Relaxed surfaces of AsPd6S (Pmc21)

Miller indices refer to the conventional cell with roughly a = 7.4 Å, b = 5.4 Å, c = 6.3 Å. A slab's termination, or an adsorbate's site, needn't be the most stable one. Unless it was free, the lattice is the bulk crystal's, which may come from another functional.

A (001) slab with CO added as an adsorbate (As8COPd48S8), relaxed in RPBE with the first 47 atoms held:
66
Lattice="5.5811 0 0 0 15.1659 0 0 0 26.7466" pbc="T T F"
Pd 0.46 4.179 6.253
Pd 0.46 10.986 6.253
Pd 3.704 7.583 6.362
As 1.349 7.583 6.593
As 1.25 0 6.803
S 4.163 3.515 7.309
S 4.163 11.651 7.309
Pd 2.114 2.296 7.463
Pd 2.114 12.87 7.463
Pd 2.687 5.226 7.605
Pd 2.687 9.94 7.605
Pd 4.97 1.366 7.824
Pd 4.97 13.8 7.824
Pd 5.489 6.209 8.016
Pd 5.489 8.957 8.016
Pd 2.356 0 9.007
Pd 2.356 7.583 9.007
Pd 0.092 3.791 9.158
Pd 0.092 11.374 9.158
As 4.6 0 9.938
As 4.6 7.583 9.938
Pd 3.609 2.282 10.504
Pd 3.609 5.301 10.504
Pd 3.609 9.865 10.504
Pd 3.609 12.884 10.504
S 1.731 3.791 10.775
S 1.731 11.374 10.775
Pd 0.814 1.434 10.912
Pd 0.814 6.149 10.912
Pd 0.814 9.017 10.912
Pd 0.814 13.732 10.912
Pd 3.225 0 12.123
Pd 3.225 7.583 12.123
Pd 5.49 3.791 12.275
Pd 5.49 11.374 12.275
As 0.981 0 13.055
As 0.981 7.583 13.055
Pd 1.972 2.282 13.621
Pd 1.972 5.301 13.621
Pd 1.972 9.865 13.621
Pd 1.972 12.884 13.621
S 3.85 3.791 13.892
S 3.85 11.374 13.892
Pd 4.767 1.434 14.029
Pd 4.767 6.149 14.029
Pd 4.767 9.017 14.029
Pd 4.767 13.732 14.029
Pd 2.351 0 15.165
Pd 2.378 7.583 15.156
Pd 0.071 3.797 15.389
Pd 0.071 11.369 15.389
As 4.472 0 16.336
As 4.453 7.583 16.359
Pd 3.401 2.377 16.477
Pd 3.419 5.292 16.53
Pd 3.419 9.873 16.53
Pd 3.401 12.789 16.477
Pd 0.706 6.09 16.807
Pd 0.706 9.076 16.806
Pd 0.69 1.523 16.869
Pd 0.69 13.643 16.869
S 1.622 3.813 17.173
S 1.622 11.353 17.173
Pd 2.747 0 18.164
C 1.81 0 19.847
O 1.281 0.001 20.871

A (001) slab with CO added as an adsorbate (As8COPd48S8), relaxed in RPBE with the first 47 atoms held:
66
Lattice="5.5811 0 0 0 15.1659 0 0 0 26.7466" pbc="T T F"
Pd 0.46 4.179 6.253
Pd 0.46 10.986 6.253
Pd 3.704 7.583 6.362
As 1.349 7.583 6.593
As 1.25 0 6.803
S 4.163 3.515 7.309
S 4.163 11.651 7.309
Pd 2.114 2.296 7.463
Pd 2.114 12.87 7.463
Pd 2.687 5.226 7.605
Pd 2.687 9.94 7.605
Pd 4.97 1.366 7.824
Pd 4.97 13.8 7.824
Pd 5.489 6.209 8.016
Pd 5.489 8.957 8.016
Pd 2.356 0 9.007
Pd 2.356 7.583 9.007
Pd 0.092 3.791 9.158
Pd 0.092 11.374 9.158
As 4.6 0 9.938
As 4.6 7.583 9.938
Pd 3.609 2.282 10.504
Pd 3.609 5.301 10.504
Pd 3.609 9.865 10.504
Pd 3.609 12.884 10.504
S 1.731 3.791 10.775
S 1.731 11.374 10.775
Pd 0.814 1.434 10.912
Pd 0.814 6.149 10.912
Pd 0.814 9.017 10.912
Pd 0.814 13.732 10.912
Pd 3.225 0 12.123
Pd 3.225 7.583 12.123
Pd 5.49 3.791 12.275
Pd 5.49 11.374 12.275
As 0.981 0 13.055
As 0.981 7.583 13.055
Pd 1.972 2.282 13.621
Pd 1.972 5.301 13.621
Pd 1.972 9.865 13.621
Pd 1.972 12.884 13.621
S 3.85 3.791 13.892
S 3.85 11.374 13.892
Pd 4.767 1.434 14.029
Pd 4.767 6.149 14.029
Pd 4.767 9.017 14.029
Pd 4.767 13.732 14.029
Pd 2.393 7.583 15.147
Pd 2.467 0 15.181
Pd 0.064 3.811 15.37
Pd 0.064 11.355 15.37
As 4.451 7.583 16.379
Pd 3.439 2.374 16.54
Pd 3.428 5.29 16.526
Pd 3.428 9.876 16.526
Pd 3.439 12.792 16.54
As 4.462 0 16.552
Pd 0.711 1.536 16.76
Pd 0.718 6.096 16.791
Pd 0.718 9.07 16.791
Pd 0.711 13.63 16.76
S 1.629 3.82 17.154
S 1.629 11.346 17.154
Pd 2.625 0 18.175
C 3.107 0 20.048
O 3.487 0 21.136

A (001) slab with CO added as an adsorbate (As8COPd48S8), relaxed in RPBE with the first 47 atoms held:
66
Lattice="5.5811 0 0 0 15.1659 0 0 0 26.7466" pbc="T T F"
Pd 0.46 4.179 6.253
Pd 0.46 10.986 6.253
Pd 3.704 7.583 6.362
As 1.349 7.583 6.593
As 1.25 0 6.803
S 4.163 3.515 7.309
S 4.163 11.651 7.309
Pd 2.114 2.296 7.463
Pd 2.114 12.87 7.463
Pd 2.687 5.226 7.605
Pd 2.687 9.94 7.605
Pd 4.97 1.366 7.824
Pd 4.97 13.8 7.824
Pd 5.489 6.209 8.016
Pd 5.489 8.957 8.016
Pd 2.356 0 9.007
Pd 2.356 7.583 9.007
Pd 0.092 3.791 9.158
Pd 0.092 11.374 9.158
As 4.6 0 9.938
As 4.6 7.583 9.938
Pd 3.609 2.282 10.504
Pd 3.609 5.301 10.504
Pd 3.609 9.865 10.504
Pd 3.609 12.884 10.504
S 1.731 3.791 10.775
S 1.731 11.374 10.775
Pd 0.814 1.434 10.912
Pd 0.814 6.149 10.912
Pd 0.814 9.017 10.912
Pd 0.814 13.732 10.912
Pd 3.225 0 12.123
Pd 3.225 7.583 12.123
Pd 5.49 3.791 12.275
Pd 5.49 11.374 12.275
As 0.981 0 13.055
As 0.981 7.583 13.055
Pd 1.972 2.282 13.621
Pd 1.972 5.301 13.621
Pd 1.972 9.865 13.621
Pd 1.972 12.884 13.621
S 3.85 3.791 13.892
S 3.85 11.374 13.892
Pd 4.767 1.434 14.029
Pd 4.767 6.149 14.029
Pd 4.767 9.017 14.029
Pd 4.767 13.732 14.029
Pd 2.423 0 15.158
Pd 2.141 7.583 15.217
Pd 0.043 3.89 15.455
Pd 0.043 11.276 15.455
As 4.388 7.583 16.148
As 4.468 0 16.485
Pd 3.421 2.361 16.526
Pd 3.346 5.323 16.48
Pd 3.345 9.843 16.48
Pd 3.421 12.805 16.527
Pd 0.71 1.543 16.791
Pd 0.71 13.624 16.791
S 1.614 3.818 17.189
Pd 0.657 6.163 17.191
Pd 0.657 9.003 17.19
S 1.614 11.348 17.189
Pd 2.694 0 18.083
C 1.208 7.583 18.533
O 1.598 7.584 19.638

A (102) slab with CO added as an adsorbate (As12COPd72S12), relaxed in RPBE with the first 58 atoms held:
98
Lattice="11.1621 0 0 0 16.3969 0 0 0 22.928" pbc="T T F"
Pd 5.183 2.566 6.324
Pd 0.398 10.764 6.324
S 7.037 1.185 6.843
As 4.387 4.825 6.782
S 9.706 9.384 6.843
As 1.194 13.023 6.782
S 1.369 1.33 6.912
Pd 6.978 5.4 6.891
S 4.212 9.528 6.912
Pd 9.765 13.598 6.891
Pd 4.91 7.241 7.012
Pd 0.671 15.439 7.012
Pd 10.679 7.153 7.066
Pd 6.064 15.352 7.066
Pd 3.411 0.279 7.213
Pd 7.763 8.079 7.181
Pd 2.17 8.477 7.213
Pd 8.98 16.278 7.181
Pd 2.27 5.733 7.367
Pd 3.311 13.931 7.367
As 9.256 5.283 7.729
As 7.488 13.481 7.729
Pd 8.281 2.887 7.942
Pd 2.733 3 7.866
Pd 8.463 11.085 7.942
Pd 2.848 11.198 7.866
Pd 0.078 4.017 8.573
Pd 5.503 12.216 8.573
Pd 5.49 1.196 8.773
Pd 11.071 1.196 8.773
Pd 5.54 3.908 8.763
Pd 0.092 9.394 8.773
Pd 5.673 9.394 8.773
Pd 0.041 12.107 8.763
Pd 3.609 7.487 9.444
Pd 9.19 7.487 9.444
Pd 1.972 15.685 9.444
Pd 7.554 15.685 9.444
Pd 0.814 6.547 9.498
Pd 6.395 6.547 9.498
Pd 4.767 14.745 9.498
Pd 10.348 14.745 9.498
Pd 3.225 4.76 10.074
Pd 8.806 4.76 10.074
Pd 2.356 12.959 10.074
Pd 7.937 12.959 10.074
S 3.85 0.581 10.268
S 9.431 0.581 10.268
S 1.731 8.78 10.268
S 7.312 8.78 10.268
Pd 1.972 2.08 10.591
Pd 7.554 2.08 10.591
Pd 3.609 10.279 10.591
Pd 9.19 10.279 10.591
As 0.981 4.406 10.935
As 6.562 4.406 10.935
As 4.6 12.605 10.935
As 10.181 12.605 10.935
Pd 4.747 2.704 11.305
Pd 10.379 2.698 11.297
Pd 0.863 10.907 11.294
Pd 6.368 10.86 11.323
Pd 10.992 8.108 11.638
Pd 0.09 16.255 11.638
Pd 5.5 8.038 11.673
Pd 5.652 16.261 11.656
Pd 2.17 6.369 12.204
Pd 7.806 6.452 12.165
Pd 9.016 14.601 12.185
Pd 3.478 14.461 12.333
Pd 4.86 5.286 12.546
Pd 0.748 13.511 12.51
Pd 10.472 5.257 12.635
Pd 6.32 13.436 12.626
Pd 3.239 0.982 13.031
Pd 8.8 1.029 13.008
Pd 7.821 3.728 12.972
Pd 2.451 9.213 13.012
Pd 8.071 9.214 13.017
Pd 8.936 11.907 12.996
Pd 1.936 3.629 13.1
Pd 3.888 11.733 13.164
S 1.597 15.628 13.32
S 7.214 15.632 13.326
S 3.995 7.387 13.391
S 9.564 7.387 13.43
Pd 6.083 1.691 13.69
Pd 10.785 9.985 13.695
As 1.526 11.444 13.691
As 10.01 3.087 13.805
As 4.22 3.179 13.758
As 6.745 11.257 13.809
Pd 0.497 1.375 13.889
Pd 5.224 9.429 14.016
Pd 0.542 7.359 14.256
Pd 5.248 15.43 14.568
C 3.983 15.197 15.982
O 3.278 15.059 16.886
